Relaxed surfaces of Fe2CoB2 (P4/mbm)

Miller indices refer to the conventional cell with roughly a = 5.5 Å, c = 2.9 Å. A slab's termination, or an adsorbate's site, needn't be the most stable one. Unless it was free, the lattice is the bulk crystal's, which may come from another functional.

A (201) slab with H added as an adsorbate (B40Co20Fe40H, net moment 129.7 μB), relaxed in r2SCAN with the first 52 atoms held:
101
Lattice="5.4607 7.9777 0 -5.4607 7.9777 0 0 0 23.0312" pbc="T T F"
B -2.06 3.587 5.886
B -0.67 7.576 5.886
B 4.791 7.576 5.886
B -2.06 11.565 5.886
Fe -1.019 5.433 6.079
Fe -1.711 9.422 6.079
Fe 3.749 9.422 6.079
Fe -1.019 13.411 6.079
Co -0.028 3.23 6.363
B 0.701 6.713 6.424
Co -2.702 7.219 6.363
Co 2.759 7.219 6.363
B -3.431 10.701 6.424
B 2.03 10.701 6.424
Co -0.028 11.208 6.363
B 0.701 14.69 6.424
Fe 1.815 4.881 6.579
Fe -4.545 8.87 6.579
Fe 0.916 8.87 6.579
Fe 1.815 12.859 6.579
B -0.61 1.747 7.839
B -2.121 5.736 7.839
B 3.34 5.736 7.839
B -0.61 9.725 7.839
Fe -1.78 3.572 8.015
Fe -0.95 7.56 8.015
Fe 4.51 7.56 8.015
Fe -1.78 11.549 8.015
Co 0.004 5.286 8.245
Co -2.734 9.274 8.245
Co 2.727 9.274 8.245
Co 0.004 13.263 8.245
Fe 0.967 3.012 8.557
Fe -3.698 7.001 8.557
Fe 1.763 7.001 8.557
Fe 0.967 10.99 8.557
B 2.095 4.847 8.747
B -4.825 8.836 8.747
B 0.636 8.836 8.747
B 2.095 12.825 8.747
B -0.647 3.856 9.822
B -2.083 7.845 9.822
B 3.378 7.845 9.822
B -0.647 11.834 9.822
Fe -0.954 1.718 9.976
Fe -1.776 5.707 9.976
Fe 3.684 5.707 9.976
Fe -0.954 9.695 9.976
Co 0 7.42 10.266
Co -2.73 11.409 10.266
Co 2.73 11.409 10.266
Co 0 15.398 10.266
Fe 0.957 5.144 10.557
Fe -3.686 9.133 10.557
Fe 1.776 9.134 10.552
Fe 0.953 13.123 10.554
B 0.651 3.007 10.72
B -3.377 6.994 10.708
B 2.083 6.997 10.709
B 0.647 10.984 10.709
B -0.637 6.007 11.782
B -2.101 9.993 11.773
B 3.37 9.989 11.783
B -0.637 13.98 11.783
Fe -0.972 3.855 11.967
Fe -1.768 7.84 11.968
Fe 3.697 7.836 11.974
Fe -0.966 11.828 11.974
Co -0.002 1.573 12.291
Co -2.727 5.566 12.286
Co 2.736 5.554 12.287
Co -0.003 9.55 12.28
Fe -4.513 7.271 12.512
Fe 0.954 7.277 12.514
Fe 1.78 11.267 12.515
Fe 1.779 3.278 12.552
B 0.611 5.118 12.687
B -3.347 9.106 12.696
B 2.121 9.104 12.689
B 0.61 13.09 12.692
Fe -0.919 5.972 13.948
Fe -1.775 9.94 13.91
Fe 3.642 9.957 13.95
Fe -0.917 13.947 13.953
Co 0.007 3.652 14.136
B -2.041 4.141 14.111
B -0.695 8.12 14.095
B 4.765 8.127 14.101
B -2.042 12.111 14.09
Co -2.767 7.617 14.156
Co 2.704 7.622 14.166
Co 0.029 11.61 14.167
Fe 1.02 9.406 14.45
Fe 1.698 5.438 14.453
Fe -4.47 9.407 14.489
Fe 1.707 13.39 14.451
B -4.792 7.248 14.64
B 0.67 7.268 14.644
B 2.058 11.247 14.648
B 2.064 3.294 14.717
H -3.541 10.48 15.694

A (201) slab with H added as an adsorbate (B40Co20Fe40H, net moment 129.4 μB), relaxed in r2SCAN with the first 52 atoms held:
101
Lattice="5.4607 7.9777 0 -5.4607 7.9777 0 0 0 23.0312" pbc="T T F"
B -2.06 3.587 5.886
B -0.67 7.576 5.886
B 4.791 7.576 5.886
B -2.06 11.565 5.886
Fe -1.019 5.433 6.079
Fe -1.711 9.422 6.079
Fe 3.749 9.422 6.079
Fe -1.019 13.411 6.079
Co -0.028 3.23 6.363
B 0.701 6.713 6.424
Co -2.702 7.219 6.363
Co 2.759 7.219 6.363
B -3.431 10.701 6.424
B 2.03 10.701 6.424
Co -0.028 11.208 6.363
B 0.701 14.69 6.424
Fe 1.815 4.881 6.579
Fe -4.545 8.87 6.579
Fe 0.916 8.87 6.579
Fe 1.815 12.859 6.579
B -0.61 1.747 7.839
B -2.121 5.736 7.839
B 3.34 5.736 7.839
B -0.61 9.725 7.839
Fe -1.78 3.572 8.015
Fe -0.95 7.56 8.015
Fe 4.51 7.56 8.015
Fe -1.78 11.549 8.015
Co 0.004 5.286 8.245
Co -2.734 9.274 8.245
Co 2.727 9.274 8.245
Co 0.004 13.263 8.245
Fe 0.967 3.012 8.557
Fe -3.698 7.001 8.557
Fe 1.763 7.001 8.557
Fe 0.967 10.99 8.557
B 2.095 4.847 8.747
B -4.825 8.836 8.747
B 0.636 8.836 8.747
B 2.095 12.825 8.747
B -0.647 3.856 9.822
B -2.083 7.845 9.822
B 3.378 7.845 9.822
B -0.647 11.834 9.822
Fe -0.954 1.718 9.976
Fe -1.776 5.707 9.976
Fe 3.684 5.707 9.976
Fe -0.954 9.695 9.976
Co 0 7.42 10.266
Co -2.73 11.409 10.266
Co 2.73 11.409 10.266
Co 0 15.398 10.266
Fe 0.951 5.145 10.561
Fe -3.683 9.132 10.558
Fe 1.776 9.132 10.553
Fe 0.95 13.121 10.555
B 0.648 3.006 10.708
B -3.377 6.995 10.711
B 2.084 6.993 10.709
B 0.647 10.982 10.709
B -0.641 6 11.8
B -2.094 9.993 11.783
B 3.365 9.987 11.78
B -0.633 13.98 11.79
Fe -0.969 3.848 11.978
Fe -1.76 7.835 11.98
Fe 3.698 7.834 11.973
Fe -0.965 11.826 11.978
Co -0.003 1.571 12.28
Co -2.731 5.554 12.266
Co 2.736 5.563 12.29
Co -0.003 9.552 12.283
Fe 1.78 3.287 12.513
Fe -4.506 7.275 12.515
Fe 0.947 7.275 12.517
Fe 1.782 11.268 12.515
B 0.609 5.112 12.7
B -3.337 9.095 12.699
B 2.121 9.098 12.69
B 0.612 13.09 12.709
Fe 3.645 9.936 13.946
Fe -0.926 5.959 13.983
Fe -1.816 9.959 13.95
Fe -0.913 13.942 13.961
B -2.028 4.087 14.052
B -0.676 8.139 14.059
B 4.761 8.124 14.106
B -2.03 12.114 14.108
Co 0.032 3.625 14.163
Co -2.756 7.627 14.212
Co 2.706 7.607 14.166
Co 0.035 11.606 14.172
Fe -4.441 9.403 14.447
Fe 1.029 9.399 14.448
Fe 1.705 5.412 14.458
Fe 1.737 13.392 14.463
B 2.062 3.268 14.643
B -4.794 7.254 14.63
B 0.68 7.265 14.64
B 2.061 11.235 14.639
H -2.291 6.333 15.14

A (201) slab with S added as an adsorbate (B40Co20Fe40S, net moment 129.4 μB), relaxed in r2SCAN with the first 52 atoms held:
101
Lattice="5.4607 7.9777 0 -5.4607 7.9777 0 0 0 23.0312" pbc="T T F"
B -2.06 3.587 5.886
B -0.67 7.576 5.886
B 4.791 7.576 5.886
B -2.06 11.565 5.886
Fe -1.019 5.433 6.079
Fe -1.711 9.422 6.079
Fe 3.749 9.422 6.079
Fe -1.019 13.411 6.079
Co -0.028 3.23 6.363
B 0.701 6.713 6.424
Co -2.702 7.219 6.363
Co 2.759 7.219 6.363
B -3.431 10.701 6.424
B 2.03 10.701 6.424
Co -0.028 11.208 6.363
B 0.701 14.69 6.424
Fe 1.815 4.881 6.579
Fe -4.545 8.87 6.579
Fe 0.916 8.87 6.579
Fe 1.815 12.859 6.579
B -0.61 1.747 7.839
B -2.121 5.736 7.839
B 3.34 5.736 7.839
B -0.61 9.725 7.839
Fe -1.78 3.572 8.015
Fe -0.95 7.56 8.015
Fe 4.51 7.56 8.015
Fe -1.78 11.549 8.015
Co 0.004 5.286 8.245
Co -2.734 9.274 8.245
Co 2.727 9.274 8.245
Co 0.004 13.263 8.245
Fe 0.967 3.012 8.557
Fe -3.698 7.001 8.557
Fe 1.763 7.001 8.557
Fe 0.967 10.99 8.557
B 2.095 4.847 8.747
B -4.825 8.836 8.747
B 0.636 8.836 8.747
B 2.095 12.825 8.747
B -0.647 3.856 9.822
B -2.083 7.845 9.822
B 3.378 7.845 9.822
B -0.647 11.834 9.822
Fe -0.954 1.718 9.976
Fe -1.776 5.707 9.976
Fe 3.684 5.707 9.976
Fe -0.954 9.695 9.976
Co 0 7.42 10.266
Co -2.73 11.409 10.266
Co 2.73 11.409 10.266
Co 0 15.398 10.266
Fe 0.952 13.12 10.548
Fe 0.943 5.144 10.553
Fe -3.683 9.132 10.55
Fe 1.775 9.129 10.555
B 0.645 3.004 10.71
B -3.375 6.989 10.712
B 2.081 6.99 10.721
B 0.646 10.98 10.707
B -0.649 5.998 11.806
B -2.096 9.995 11.78
B 3.367 9.988 11.782
B -0.646 13.973 11.78
Fe -0.957 3.848 11.989
Fe -1.764 7.84 11.97
Fe 3.697 7.84 11.978
Fe -0.96 11.82 11.969
Co -0.003 1.576 12.28
Co -2.738 5.56 12.283
Co 2.735 5.553 12.265
Co -0.003 9.542 12.276
Fe 1.774 3.286 12.519
Fe -4.521 7.283 12.512
Fe 1.782 11.261 12.512
Fe 0.951 7.261 12.566
B 0.64 5.128 12.681
B -3.346 9.101 12.678
B 2.116 9.108 12.691
B 0.613 13.093 12.676
Fe -0.942 5.955 13.933
Fe -1.814 9.95 13.929
Fe -0.905 13.939 13.946
B -2.065 4.136 14.032
B -0.672 8.157 13.954
Fe 3.648 9.958 13.952
Co -2.765 7.622 14.149
B 4.77 8.126 14.095
B -2.011 12.098 14.068
Co 0.025 3.637 14.232
Co 2.714 7.623 14.158
Co 0.034 11.601 14.157
Fe -4.444 9.405 14.448
Fe 1.81 5.38 14.471
Fe 1.034 9.417 14.463
Fe 1.696 13.391 14.454
B 2.098 3.231 14.62
B -4.792 7.262 14.645
B 2.06 11.25 14.641
B 0.626 7.306 14.778
S 0.188 5.941 15.961

A (201) slab with S added as an adsorbate (B40Co20Fe40S, net moment 129.9 μB), relaxed in r2SCAN with the first 52 atoms held:
101
Lattice="5.4607 7.9777 0 -5.4607 7.9777 0 0 0 23.0312" pbc="T T F"
B -2.06 3.587 5.886
B -0.67 7.576 5.886
B 4.791 7.576 5.886
B -2.06 11.565 5.886
Fe -1.019 5.433 6.079
Fe -1.711 9.422 6.079
Fe 3.749 9.422 6.079
Fe -1.019 13.411 6.079
Co -0.028 3.23 6.363
B 0.701 6.713 6.424
Co -2.702 7.219 6.363
Co 2.759 7.219 6.363
B -3.431 10.701 6.424
B 2.03 10.701 6.424
Co -0.028 11.208 6.363
B 0.701 14.69 6.424
Fe 1.815 4.881 6.579
Fe -4.545 8.87 6.579
Fe 0.916 8.87 6.579
Fe 1.815 12.859 6.579
B -0.61 1.747 7.839
B -2.121 5.736 7.839
B 3.34 5.736 7.839
B -0.61 9.725 7.839
Fe -1.78 3.572 8.015
Fe -0.95 7.56 8.015
Fe 4.51 7.56 8.015
Fe -1.78 11.549 8.015
Co 0.004 5.286 8.245
Co -2.734 9.274 8.245
Co 2.727 9.274 8.245
Co 0.004 13.263 8.245
Fe 0.967 3.012 8.557
Fe -3.698 7.001 8.557
Fe 1.763 7.001 8.557
Fe 0.967 10.99 8.557
B 2.095 4.847 8.747
B -4.825 8.836 8.747
B 0.636 8.836 8.747
B 2.095 12.825 8.747
B -0.647 3.856 9.822
B -2.083 7.845 9.822
B 3.378 7.845 9.822
B -0.647 11.834 9.822
Fe -0.954 1.718 9.976
Fe -1.776 5.707 9.976
Fe 3.684 5.707 9.976
Fe -0.954 9.695 9.976
Co 0 7.42 10.266
Co -2.73 11.409 10.266
Co 2.73 11.409 10.266
Co 0 15.398 10.266
Fe 0.956 5.145 10.558
Fe -3.682 9.135 10.554
Fe 1.774 9.134 10.557
Fe 0.952 13.12 10.552
B 0.645 3.004 10.709
B -3.377 6.996 10.703
B 2.081 6.997 10.728
B 0.645 10.979 10.713
B -0.629 5.999 11.774
B -2.094 9.996 11.78
B 3.364 9.991 11.781
B -0.641 13.98 11.777
Fe -0.962 3.852 11.967
Fe -1.765 7.843 11.974
Fe 3.697 7.839 11.966
Fe -0.973 11.831 11.974
Co -0.01 1.578 12.289
Co -2.731 5.56 12.27
Co 2.728 5.566 12.298
Co 0.006 9.557 12.304
Fe 1.778 3.289 12.51
Fe -4.513 7.277 12.507
Fe 1.782 11.269 12.517
Fe 0.935 7.276 12.564
B 0.618 5.117 12.712
B -3.349 9.105 12.685
B 2.119 9.095 12.697
B 0.61 13.089 12.688
Fe -0.951 5.952 13.92
Fe -1.833 9.976 13.94
Fe 3.647 9.973 13.947
Fe -0.895 13.95 13.933
B -0.735 8.149 13.998
B -2.033 4.144 14.122
B 4.786 8.138 14.079
B -2.045 12.123 14.057
Co 0.026 3.631 14.162
Co -2.775 7.624 14.155
Co 2.749 7.629 14.161
Co 0.026 11.603 14.17
Fe 1.714 13.399 14.446
Fe 1.705 5.432 14.543
Fe -4.434 9.412 14.455
Fe 1.025 9.412 14.499
B 2.053 3.279 14.639
B -4.783 7.268 14.642
B 2.061 11.264 14.652
B 0.504 7.288 14.752
S 1.672 7.218 16.13
